Relaxed structures: CaPt3B

One point defect at a time was put into CaPt3B: Ca vacancy; B-on-Pt antisite (12-fold site); B interstitial. The perfect cell has 30 atoms. Its lattice was held, and the atoms relaxed.

CaPt3B (Pm), relaxed in r2SCAN:
{"group": "Pm", "cell": {"a": 3.991, "b": 3.991, "c": 4.93, "beta": 90.0}, "sites": [["B", "1a", 0.5001, 0, 0.3025], ["Ca", "1b", 0.9999, 0.5, 0.9992], ["Pt", "1a", 0.0001, 0, 0.4862], ["Pt", "1a", 0.4999, 0, 0.89], ["Pt", "1b", 0.5, 0.5, 0.4862]]}

CaPt3B (Pm), relaxed in PBEsol:
{"group": "Pm", "cell": {"a": 3.977, "b": 3.977, "c": 4.871, "beta": 90.0}, "sites": [["B", "1b", 0.5001, 0.5, 0.6948], ["Ca", "1a", 0.9999, 0, 0.0027], ["Pt", "1a", 0.5, 0, 0.5136], ["Pt", "1b", 0, 0.5, 0.5137], ["Pt", "1b", 0.5, 0.5, 0.1111]]}

A neutral Ca vacancy in CaPt3B (Pm), 30-atom cell, relaxed in r2SCAN:
29
Lattice="-3.9912 3.9912 4.9298 -3.9912 -3.9912 -4.9298 -3.9912 -7.9823 4.9298" pbc="T T T"
Pt -6.009 -3.933 -2.357
Pt -4.114 -1.982 -2.384
B -5.956 -5.943 -1.512
B -2.171 -2.059 -1.468
B -6.116 -1.933 -1.523
Ca -8.022 -7.995 0.053
Ca -7.896 -3.994 0.092
Ca -4.028 -3.78 0.093
Ca -3.983 -0.007 0.091
Pt -6.958 -1.055 0.156
Pt -5.843 -6.018 0.516
Pt -1.738 -1.776 0.511
Pt -6.037 -8.071 2.473
Pt -7.945 -5.98 2.51
Pt -9.925 -3.927 2.493
Pt -3.953 -1.979 2.508
Pt -9.996 -7.91 2.642
Pt -3.943 -5.973 2.628
Pt -5.954 -4.015 2.583
Pt -7.914 -1.995 2.632
Pt -6.012 -0.051 2.612
Pt -4.103 1.983 2.577
B -5.981 -6.085 3.361
B -9.879 -5.833 3.468
B -5.867 -2.077 3.466
Pt -5.095 -6.965 4.999
Ca -7.908 -4.238 5.05
Pt -10.213 -6.247 5.441
Pt -6.068 -1.99 5.485

A neutral Ca vacancy in CaPt3B (Pm), 30-atom cell, relaxed in PBEsol:
29
Lattice="-3.9766 3.9766 4.8713 -3.9766 -3.9766 -4.8713 -3.9766 -7.9532 4.8713" pbc="T T T"
Pt -5.916 -7.889 -2.409
Pt -4.105 -1.969 -2.361
Pt -5.991 -3.909 -2.329
B -5.961 -5.912 -1.519
B -2.169 -2.036 -1.453
B -6.091 -1.921 -1.488
Ca -7.858 -3.979 0.098
Ca -4.022 -3.745 0.091
Ca -3.961 0.005 0.086
Pt -6.941 -1.042 0.19
Pt -5.795 -6.007 0.501
Pt -1.721 -1.768 0.524
Pt -6.014 -8.039 2.432
Pt -7.915 -5.962 2.449
Pt -5.932 -4.007 2.536
Pt -3.944 -1.964 2.46
Pt -9.961 -7.882 2.61
Pt -3.927 -5.954 2.595
Pt -7.892 -1.987 2.638
Pt -5.992 -0.049 2.604
Pt -4.09 1.979 2.565
B -5.961 -6.063 3.32
B -9.833 -5.821 3.416
B -5.84 -2.082 3.408
Pt -5.052 -6.975 4.938
Ca -4.02 -3.988 4.917
Ca -7.865 -4.25 4.99
Pt -10.187 -6.236 5.384
Pt -6.06 -1.97 5.417

A neutral B-on-Pt antisite (12-fold site) in CaPt3B (Pm), 30-atom cell, relaxed in r2SCAN (doubtful: the result may have an error that comes from the set-up or the analysis):
30
Lattice="-3.9912 3.9912 4.9298 -3.9912 -3.9912 -4.9298 -3.9912 -7.9823 4.9298" pbc="T T T"
Pt -3.922 -1.999 -2.301
Pt -5.987 -3.981 -2.078
B -5.987 -6.186 -1.66
B -5.987 -1.901 -1.405
B -1.996 -1.815 -1.229
Ca -7.908 -0.072 0.049
Ca -4.065 -0.072 0.049
Ca -3.849 -3.953 0.067
Pt -5.987 -5.948 0.376
Pt -5.987 -2.122 0.682
Pt -1.996 -1.906 0.84
Pt -8.014 -6.095 2.367
Pt -3.959 -6.095 2.367
Pt -5.987 -7.969 2.537
Pt -9.978 -4.172 2.503
B -5.987 0.774 2.469
Pt -5.987 -4.155 2.601
B -5.987 -0.932 2.556
Pt -4.06 1.992 2.629
Pt -7.846 -2.119 2.802
Pt -4.128 -2.119 2.802
B -9.978 -6.175 3.405
B -5.987 -6.063 3.476
Ca -7.964 -4.158 4.951
Ca -4.009 -4.158 4.951
Pt -5.987 -2.1 4.976
Ca -4.133 0.038 4.997
Pt -5.987 -6.211 5.537
Pt -9.978 -6.037 5.493
Pt -5.987 -4.072 7.352

A neutral B-on-Pt antisite (12-fold site) in CaPt3B (Pm), 30-atom cell, relaxed in PBEsol (doubtful: the result may have an error that comes from the set-up or the analysis):
30
Lattice="-3.9766 3.9766 4.8713 -3.9766 -3.9766 -4.8713 -3.9766 -7.9532 4.8713" pbc="T T T"
Pt -3.911 -1.988 -2.28
Pt -5.965 -3.96 -2.015
B -5.965 -6.159 -1.661
B -5.965 -1.874 -1.404
B -1.988 -1.81 -1.218
Ca -3.815 -3.933 0.069
Ca -7.861 -0.077 0.058
Ca -4.068 -0.077 0.058
Pt -5.965 -5.916 0.372
Pt -5.965 -2.135 0.67
Pt -1.988 -1.874 0.85
Pt -7.977 -6.07 2.334
Pt -3.953 -6.07 2.334
B -5.965 0.766 2.435
Pt -5.965 -7.941 2.501
Pt -9.941 -4.161 2.467
B -5.965 -0.943 2.538
Pt -5.965 -4.126 2.579
Pt -4.042 1.989 2.591
Pt -7.82 -2.114 2.779
Pt -4.109 -2.114 2.779
B -9.941 -6.153 3.349
B -5.965 -6.041 3.423
Ca -7.937 -4.151 4.892
Ca -3.992 -4.151 4.892
Pt -5.965 -2.107 4.928
Ca -4.138 0.044 4.94
Pt -9.941 -6.008 5.428
Pt -5.965 -6.214 5.482
Pt -5.965 -4.047 7.234

A neutral B interstitial in CaPt3B (Pm), 30-atom cell, relaxed in r2SCAN:
31
Lattice="-3.9912 3.9912 4.9298 -3.9912 -3.9912 -4.9298 -3.9912 -7.9823 4.9298" pbc="T T T"
B -3.991 -3.991 -2.454
Pt -5.972 -7.987 -2.401
Pt -6.016 -3.983 -2.386
Pt -3.991 -1.967 -2.409
B -6.071 -6.068 -1.462
B -6.067 -1.905 -1.473
B -1.915 -1.905 -1.473
Ca -7.982 -3.998 0.05
Ca -3.991 -3.952 0.224
Pt -5.963 -5.984 0.533
Pt -6.009 -1.981 0.531
Pt -1.973 -1.981 0.531
Pt -9.956 -7.987 2.469
Pt -6.008 -7.987 2.469
Pt -7.982 -5.989 2.486
Pt -3.991 -5.984 2.519
Pt -6.001 -3.996 2.529
Pt -3.991 -1.966 2.516
Pt -5.958 0.008 2.543
Pt -3.991 1.97 2.462
Pt -7.982 -2.023 2.584
B -9.952 -6.004 3.4
B -6.012 -6.004 3.4
B -5.902 -2.077 3.468
Ca -7.982 -7.97 4.892
Ca -3.991 -3.967 4.893
Ca -7.982 -4.04 4.957
Pt -10.006 -6.002 5.414
Pt -5.959 -6.002 5.414
Pt -6.01 -1.993 5.463
Ca -7.982 -4.004 9.619

A neutral B interstitial in CaPt3B (Pm), 30-atom cell, relaxed in PBEsol:
31
Lattice="-3.9766 3.9766 4.8713 -3.9766 -3.9766 -4.8713 -3.9766 -7.9532 4.8713" pbc="T T T"
Pt -5.952 -7.96 -2.373
Pt -6 -3.968 -2.361
B -3.977 -3.976 -2.422
Pt -3.977 -1.953 -2.372
B -6.047 -6.037 -1.457
B -6.044 -1.903 -1.465
B -1.909 -1.903 -1.465
Ca -7.953 -3.989 0.051
Ca -3.977 -3.935 0.219
Pt -5.929 -5.959 0.532
Pt -5.987 -1.979 0.536
Pt -1.966 -1.979 0.536
Pt -9.921 -7.956 2.437
Pt -5.985 -7.956 2.437
Pt -7.953 -5.967 2.445
Pt -3.977 1.967 2.423
Pt -3.977 -5.963 2.503
Pt -5.978 -3.983 2.498
Pt -3.977 -1.96 2.477
Pt -5.93 0.009 2.511
Pt -7.953 -2.021 2.556
B -9.91 -5.983 3.351
B -5.996 -5.983 3.351
B -5.883 -2.061 3.414
Ca -7.953 -7.935 4.839
Ca -3.977 -3.938 4.841
Ca -7.953 -4.035 4.9
Pt -9.981 -5.98 5.359
Pt -5.926 -5.98 5.359
Pt -6.001 -1.982 5.404
Ca -7.953 -4.003 9.515
